Relaxed structures from a DFT study of a regular O atom near the interface of amorphous SiO2 on β-Ga2O3(-201)

They can include metastable forms and reference structures, such as a clean host or a free molecule. Learned potentials proposed many of the starting structures, and made any amorphous part.

A reaction's end (Ga60HO156Si33, charge +1), relaxed in r2SCAN:
250
Lattice="10.5862 0 0 0.3246 10.5813 0 0 0 27.0751" pbc="T T T"
Ga 4.098 6.863 0.295
Ga 8.009 0.58 0.361
Ga 1.816 4.756 0.692
O 3.55 5.18 0.854
O 5.822 7.189 0.892
O 8.054 9.383 0.904
O 9.781 0.91 0.98
O 1.483 3.021 1.014
O 8.942 6.549 1.041
O 2.136 0.366 1.214
Ga 6.371 8.849 1.313
O 10.77 8.848 1.295
O 7.003 1.661 1.419
Ga 10.372 2.554 1.421
O 6.33 4.502 1.444
O 3.03 8.008 1.397
O 4.199 2.394 1.451
O 9.155 3.86 1.518
O 5.152 10.136 1.532
O 0.789 5.976 1.571
Ga 4.599 4.104 2.223
Ga 5.386 1.227 2.328
Ga 2.568 2.083 2.332
Ga 7.472 3.282 2.295
Ga 6.586 6.126 2.331
Ga 9.005 8.437 2.3
Ga 1.467 7.52 2.402
Ga 3.534 9.627 2.413
Ga 0.455 10.51 2.396
Ga 9.7 5.46 2.532
O 7.194 7.982 2.982
O 0.643 1.665 3.096
O 2.988 3.67 3.354
O 7.966 5.276 3.434
O 5.085 5.686 3.382
O 10.057 7.248 3.401
O 1.704 9.33 3.357
O 9.505 9.973 3.371
O 3.435 0.76 3.47
O 5.813 2.888 3.455
O 6.374 0.098 3.632
O 8.574 2.265 3.624
O 0.171 4.347 3.688
O 2.317 6.499 3.735
O 4.536 8.543 3.664
Ga 8.032 0.606 4.197
Ga 10.208 2.715 4.32
Ga 1.876 4.787 4.256
Ga 4.034 6.876 4.254
Ga 6.19 9.044 4.269
Ga 3.412 0.944 5.323
Ga 5.606 3.077 5.273
Ga 7.777 5.219 5.299
Ga 9.943 7.312 5.29
Ga 1.554 9.414 5.282
O 1.046 7.747 5.834
O 3.239 9.833 5.847
O 5.105 1.398 5.863
O 7.306 3.535 5.853
O 9.484 5.624 5.862
O 0.06 0.067 5.994
O 6.585 6.417 6.002
O 8.735 8.507 5.986
O 7.897 0.726 6.06
O 2.233 2.15 6.061
O 10.092 2.82 6.131
O 4.433 4.251 6.064
O 1.682 4.905 6.1
O 3.846 7.02 6.092
O 6.024 9.162 6.084
Ga 9.391 10.043 7.047
Ga 6.097 0.36 7.138
Ga 0.706 1.56 7.137
Ga 8.287 2.464 7.123
Ga 2.897 3.665 7.132
Ga 10.505 4.557 7.149
Ga 5.055 5.786 7.097
Ga 2.092 6.659 7.094
Ga 7.207 7.92 7.105
Ga 4.245 8.796 7.131
O 9.503 1.218 8.103
O 3.28 5.407 8.118
O 0.539 6.091 8.125
O 5.451 7.539 8.087
O 2.687 8.198 8.099
O 7.625 9.677 8.077
O 4.864 10.351 8.118
O 6.768 1.877 8.179
O 1.11 3.314 8.172
O 8.947 3.957 8.184
O 10.431 8.948 8.226
O 1.725 0.472 8.32
O 6.106 4.712 8.3
O 8.261 6.808 8.273
O 3.926 2.598 8.364
Ga 9.941 7.289 8.84
Ga 7.769 5.158 8.928
Ga 1.524 9.382 8.876
Ga 3.394 0.934 8.997
Ga 5.591 3.071 8.984
Ga 9.353 1.335 9.96
Ga 3.13 5.526 9.985
Ga 5.27 7.669 9.962
Ga 7.43 9.819 9.959
Ga 0.962 3.423 10.062
O 6.999 8.084 10.388
O 9.162 10.232 10.392
O 4.832 5.96 10.458
O 0.431 1.76 10.578
O 2.648 3.872 10.612
O 2.019 6.774 10.746
O 9.82 7.308 10.686
O 4.179 8.924 10.666
O 1.317 9.421 10.7
O 5.976 0.374 10.809
O 3.155 1.146 10.799
O 5.616 3.242 10.831
O 7.661 5.202 10.791
O 10.357 4.574 10.931
O 8.32 2.286 11.276
Ga 7.976 7.043 11.617
Ga 10.221 9.171 11.618
Ga 0.497 6.18 11.697
Ga 2.695 8.368 11.743
Ga 5.738 4.925 11.817
Ga 1.492 0.701 11.92
Ga 6.429 1.841 11.981
Ga 3.551 2.806 12.031
Ga 8.77 4.136 12
Ga 4.667 10.455 11.96
O 8.642 8.655 12.462
O 10.38 0.169 12.646
O 6.368 6.485 12.623
O 2.943 10 12.693
O 4.767 1.589 12.794
O 4.199 4.427 12.848
O 0.699 7.862 12.827
O 1.931 2.309 12.934
O 8.974 5.952 12.95
Ga 9.127 1.405 12.971
O 1.429 5.154 13.009
O 3.655 7.279 12.983
O 6.978 3.697 13.166
O 5.703 9.375 13.173
O 7.475 0.745 13.349
O 9.691 3.104 13.36
Ga 3.096 5.695 13.615
Ga 7.478 9.513 13.555
Ga 0.849 3.544 13.75
Ga 5.381 7.641 13.714
Si 8.414 6.577 14.429
O 7.381 7.85 14.532
Si 0.561 7.889 14.464
Si 6.98 3.872 14.828
O 0.874 9.387 14.941
O 9.779 7.232 15.047
O 1.669 6.862 15.051
O 7.792 5.256 15.166
O 4.807 7.242 15.389
O 7.649 2.55 15.507
O 5.491 3.974 15.495
O 0.734 4.199 15.457
O 9.248 0.396 15.591
O 3.139 5.156 15.649
Si 1.502 5.504 15.957
Si 0.476 10.447 16.089
O 1.128 1.156 16.29
Si 8.092 1.265 16.375
O 3.219 2.789 16.414
Si 4.171 4.088 16.403
Si 4.831 8.039 16.751
O 3.886 9.383 16.829
O 6.845 0.35 16.872
O 6.36 8.483 17.136
Si 2.1 2.014 17.293
O 0.949 5.958 17.377
O 0.486 9.563 17.431
O 8.897 1.72 17.692
O 4.468 4.568 17.927
O 4.219 7.142 17.976
Si 6.735 9.797 17.989
O 3 1.065 18.216
O 8.08 4.149 18.156
O 1.281 2.967 18.327
Si 3.793 10.12 18.283
O 9.121 6.439 18.679
Si 8.431 2.732 18.841
Si 4.847 5.911 18.794
O 6.449 6.132 18.79
Si 10.743 6.288 18.753
O 5.349 10.141 18.816
Si 0.979 9.22 18.935
O 7.982 9.537 19.004
Si 7.88 5.474 19.072
O 2.569 9.447 19.136
O 0.724 7.675 19.304
O 7.056 2.203 19.53
Si 0.595 3.46 19.722
O 0.511 5.073 19.742
O 9.689 2.839 19.846
O 10.539 10.115 19.836
O 4.279 5.902 20.313
Si 8.988 9.811 20.255
O 7.879 4.987 20.618
Si 6.923 1.569 21.025
O 8.079 0.461 21.104
O 1.371 3.072 21.067
O 5.46 0.917 21.245
O 9.08 8.575 21.306
O 3.302 10.295 21.712
Si 4.372 5.601 21.918
Si 7.279 4.362 21.989
Si 4.123 0.833 22.146
O 7.31 2.746 22.06
O 5.717 4.735 22.149
O 3.51 2.309 22.201
Si 2.313 3.36 22.339
O 3.009 4.817 22.339
O 0.861 8.809 22.551
Si 9.796 8.681 22.761
Si 2.144 9.803 22.802
O 4.503 6.885 22.908
O 8.245 4.937 23.147
O 1.166 0.624 23.247
O 9.257 10.022 23.517
O 9.271 7.372 23.575
O 4.573 0.512 23.666
O 1.445 3.141 23.736
O 3.038 9.235 24.024
Si 8.235 6.229 24.113
O 6.699 6.615 24.307
Si 0.91 1.732 24.366
Si 5.19 7.179 24.376
O 5.511 8.757 24.64
Si 4.405 9.907 24.623
O 9.91 1.669 24.684
Si 8.982 0.324 24.867
H 0.243 4.483 25.619
O 8.748 5.768 25.574
O 4.229 6.687 25.571
O 7.662 0.773 25.658
O 1.674 1.405 25.771
O 9.964 9.864 25.948
O 4.113 10.485 26.111
O 10.71 7.386 26.235
O 1.834 9.383 26.374
O 0.306 4.879 26.5
Si 2.294 0.189 26.653
Si 9.761 6.182 26.736
Si 0.365 8.889 26.707

A reaction's end (Ga60HO156Si33, charge +1), relaxed in r2SCAN:
250
Lattice="10.5862 0 0 0.3246 10.5813 0 0 0 27.0751" pbc="T T T"
Ga 4.121 6.876 0.323
Ga 8.004 0.591 0.376
Ga 1.88 4.661 0.584
Ga 10.285 2.858 0.662
H 0.822 6.642 0.714
O 9.807 1.082 0.841
O 3.583 5.158 0.812
O 5.853 7.186 0.921
O 8.086 9.393 0.926
O 9.025 6.431 1.029
O 1.457 3.003 1.108
O 2.084 0.321 1.232
O 10.765 8.884 1.284
O 6.963 1.638 1.42
O 3.065 8.033 1.425
Ga 6.41 8.847 1.358
O 4.143 2.379 1.484
O 6.328 4.476 1.472
O 1.042 6.117 1.52
O 5.174 10.127 1.527
O 9.087 3.837 1.57
Ga 4.598 4.08 2.233
Ga 0.194 0.099 2.293
Ga 7.456 3.222 2.319
Ga 6.586 6.108 2.345
Ga 9.063 8.525 2.343
Ga 5.348 1.214 2.363
Ga 2.514 2.086 2.426
Ga 3.582 9.63 2.438
Ga 9.62 5.442 2.563
Ga 1.544 7.631 2.571
O 7.254 7.995 2.998
O 0.818 1.559 3.309
O 9.58 10.078 3.31
O 3.009 3.678 3.394
O 5.092 5.673 3.393
O 10.114 7.262 3.378
O 1.74 9.362 3.376
O 3.526 0.747 3.478
O 5.805 2.87 3.471
O 7.951 5.317 3.473
O 6.419 0.087 3.637
O 0.206 4.408 3.618
O 8.569 2.291 3.656
O 4.593 8.53 3.68
O 2.368 6.503 3.783
Ga 8.067 0.627 4.209
Ga 10.261 2.723 4.2
Ga 1.896 4.797 4.277
Ga 4.09 6.873 4.298
Ga 6.242 9.045 4.297
Ga 3.439 0.946 5.335
Ga 5.607 3.09 5.288
Ga 7.779 5.236 5.333
Ga 9.959 7.327 5.292
Ga 1.56 9.453 5.289
O 9.499 5.639 5.844
O 1.061 7.769 5.824
O 5.127 1.408 5.879
O 7.303 3.553 5.865
O 3.253 9.841 5.854
O 0.06 0.068 6.022
O 6.581 6.438 6.014
O 8.739 8.523 5.964
O 7.91 0.732 6.069
O 2.273 2.159 6.075
O 10.123 2.842 6.059
O 4.442 4.271 6.075
O 1.691 4.917 6.107
O 3.86 7.036 6.121
O 6.035 9.176 6.106
Ga 0.715 1.583 7.104
Ga 8.313 2.472 7.095
Ga 2.911 3.673 7.144
Ga 10.521 4.555 7.121
Ga 5.06 5.799 7.127
Ga 2.098 6.677 7.103
Ga 7.213 7.936 7.119
Ga 4.252 8.81 7.149
Ga 9.401 10.054 7.056
Ga 6.112 0.373 7.154
O 9.518 1.242 8.094
O 3.285 5.418 8.128
O 0.543 6.098 8.113
O 5.46 7.552 8.105
O 2.688 8.215 8.108
O 7.64 9.683 8.085
O 4.873 10.365 8.13
O 6.794 1.888 8.184
O 1.118 3.322 8.164
O 8.963 3.97 8.158
O 10.434 8.953 8.23
O 1.727 0.493 8.315
O 6.12 4.72 8.309
O 8.274 6.814 8.266
O 3.943 2.611 8.375
Ga 9.952 7.291 8.842
Ga 7.789 5.161 8.924
Ga 1.524 9.406 8.875
Ga 3.395 0.95 8.998
Ga 5.612 3.074 8.989
Ga 9.355 1.35 9.949
Ga 3.135 5.531 9.994
Ga 5.277 7.674 9.979
Ga 7.438 9.827 9.968
Ga 0.965 3.428 10.053
O 7.01 8.09 10.391
O 9.17 10.246 10.392
O 4.837 5.963 10.464
O 0.431 1.769 10.579
O 2.648 3.877 10.613
O 2.022 6.781 10.744
O 9.824 7.314 10.687
O 4.185 8.93 10.674
O 1.32 9.431 10.7
O 5.978 0.381 10.813
O 3.155 1.152 10.802
O 5.621 3.247 10.836
O 7.671 5.207 10.785
O 10.361 4.582 10.924
O 8.322 2.295 11.27
Ga 7.983 7.046 11.617
Ga 10.226 9.179 11.618
Ga 0.502 6.184 11.695
Ga 2.696 8.375 11.743
Ga 5.74 4.926 11.823
Ga 1.493 0.706 11.92
Ga 6.428 1.848 11.986
Ga 3.549 2.811 12.034
Ga 8.776 4.141 11.992
Ga 4.668 10.461 11.963
O 8.646 8.661 12.463
O 10.383 0.175 12.648
O 6.371 6.489 12.62
O 2.943 10.005 12.696
O 4.766 1.594 12.797
O 0.698 7.862 12.826
O 1.931 2.313 12.936
O 4.198 4.431 12.85
Ga 9.127 1.412 12.957
O 1.43 5.158 13.008
O 8.971 5.952 12.951
O 3.656 7.282 12.978
O 6.969 3.697 13.166
O 5.705 9.379 13.175
O 7.477 0.749 13.342
O 9.689 3.11 13.354
Ga 3.096 5.7 13.619
Ga 7.481 9.516 13.556
Ga 0.846 3.547 13.746
Ga 5.382 7.644 13.71
Si 8.408 6.574 14.43
Si 0.555 7.886 14.462
O 7.379 7.851 14.532
Si 6.968 3.869 14.828
O 0.862 9.386 14.935
O 9.776 7.224 15.047
O 1.667 6.862 15.052
O 7.779 5.255 15.164
O 4.796 7.235 15.379
O 7.639 2.545 15.5
O 5.478 3.964 15.499
O 0.722 4.199 15.452
O 9.225 0.382 15.588
O 3.13 5.148 15.645
Si 1.494 5.502 15.953
Si 0.457 10.442 16.082
O 1.1 1.156 16.281
Si 8.068 1.253 16.366
O 3.197 2.782 16.419
Si 4.155 4.076 16.403
Si 4.806 8.031 16.742
O 3.862 9.376 16.819
O 6.814 0.34 16.853
O 6.333 8.476 17.133
Si 2.07 2.009 17.291
O 0.942 5.952 17.375
O 0.474 9.555 17.422
O 8.86 1.698 17.694
O 4.444 4.559 17.928
O 4.185 7.133 17.962
Si 6.708 9.794 17.978
O 8.016 4.123 18.13
O 2.96 1.051 18.215
O 1.246 2.957 18.325
Si 3.767 10.11 18.276
O 9.094 6.407 18.644
Si 10.716 6.274 18.741
Si 8.379 2.716 18.833
Si 4.818 5.908 18.786
O 6.419 6.137 18.767
O 5.323 10.142 18.807
Si 0.959 9.206 18.927
Si 7.841 5.456 19.038
O 7.959 9.536 18.99
O 2.551 9.423 19.131
O 0.683 7.665 19.296
O 7.009 2.179 19.53
Si 0.55 3.45 19.716
O 0.48 5.064 19.735
O 9.64 2.841 19.832
O 10.523 10.106 19.825
Si 8.97 9.803 20.238
O 4.255 5.904 20.306
O 7.834 4.963 20.581
Si 6.9 1.542 21.028
O 8.077 0.456 21.09
O 1.309 3.057 21.068
O 5.462 0.85 21.29
O 9.057 8.56 21.285
O 3.281 10.265 21.715
Si 4.339 5.585 21.909
Si 7.244 4.347 21.958
Si 4.091 0.816 22.144
O 3.495 2.297 22.099
O 7.279 2.732 22.052
O 5.685 4.72 22.135
Si 2.29 3.331 22.313
O 2.979 4.793 22.319
O 0.845 8.782 22.525
Si 9.783 8.669 22.734
Si 2.127 9.767 22.802
O 4.464 6.861 22.912
O 8.222 4.939 23.093
O 1.149 0.575 23.284
O 9.252 10.024 23.477
O 9.268 7.369 23.567
O 4.459 0.555 23.702
O 1.468 3.08 23.723
O 3.015 9.184 24.021
Si 8.216 6.222 24.063
O 6.686 6.625 24.267
Si 0.921 1.703 24.389
Si 5.18 7.193 24.356
O 5.509 8.779 24.565
Si 4.365 9.89 24.621
O 9.932 1.586 24.779
Si 8.979 0.239 24.877
O 8.701 5.732 25.523
O 4.251 6.738 25.592
O 7.67 0.721 25.666
O 1.686 1.399 25.808
O 9.877 9.65 25.884
O 4.072 10.404 26.135
O 1.768 9.357 26.345
O 10.801 7.194 26.367
Si 2.257 0.138 26.671
O 0.163 4.62 26.71
Si 9.729 5.956 26.691
Si 0.33 8.786 26.702
